Relaxed crystal structures

Sc3AuO (I4/mcm), relaxed in r2SCAN+rVV10:
{"group": "I4/mcm", "cell": {"a": 6.101, "c": 8.825}, "sites": [["Sc", "4a", 0, 0, 0.25], ["Sc", "8h", 0.1996, 0.6996, 0], ["Au", "4b", 0, 0.5, 0.25], ["O", "4c", 0, 0, 0]]}

Sc3AuO (Imma), relaxed in r2SCAN+rVV10:
{"group": "Imma", "cell": {"a": 6.156, "b": 8.661, "c": 6.178}, "sites": [["Sc", "4e", 0, 0.25, 0.0729], ["Sc", "8g", 0.25, 0.5382, 0.25], ["Au", "4e", 0, 0.25, 0.5057], ["O", "4a", 0, 0, 0]]}

Zr3RhO (Cmcm), relaxed in r2SCAN+rVV10:
{"group": "Cmcm", "cell": {"a": 3.347, "b": 11.158, "c": 8.916}, "sites": [["Zr", "4c", 0, 0.0589, 0.25], ["Zr", "8f", 0, 0.3656, 0.0584], ["Rh", "4c", 0, 0.7531, 0.25], ["O", "4a", 0, 0, 0]]}

Y3AuO (Cmcm), relaxed in r2SCAN+rVV10:
{"group": "Cmcm", "cell": {"a": 3.641, "b": 12.224, "c": 9.437}, "sites": [["Y", "4c", 0, 0.0587, 0.25], ["Y", "8f", 0, 0.3721, 0.0588], ["Au", "4c", 0, 0.7514, 0.25], ["O", "4a", 0, 0, 0]]}

Y3AuO (Pnma), relaxed in r2SCAN+rVV10:
{"group": "Pnma", "cell": {"a": 6.774, "b": 9.463, "c": 6.542}, "sites": [["Y", "4c", 0.019, 0.25, 0.0973], ["Y", "8d", 0.2123, 0.0487, 0.7122], ["Au", "4c", 0.4472, 0.25, -0.0246], ["O", "4a", 0, 0, 0]]}

Sc3AgO (I4/mcm), relaxed in r2SCAN+rVV10:
{"group": "I4/mcm", "cell": {"a": 6.136, "c": 8.882}, "sites": [["Sc", "4a", 0, 0, 0.25], ["Sc", "8h", 0.1999, 0.6999, 0], ["Ag", "4b", 0, 0.5, 0.25], ["O", "4c", 0, 0, 0]]}
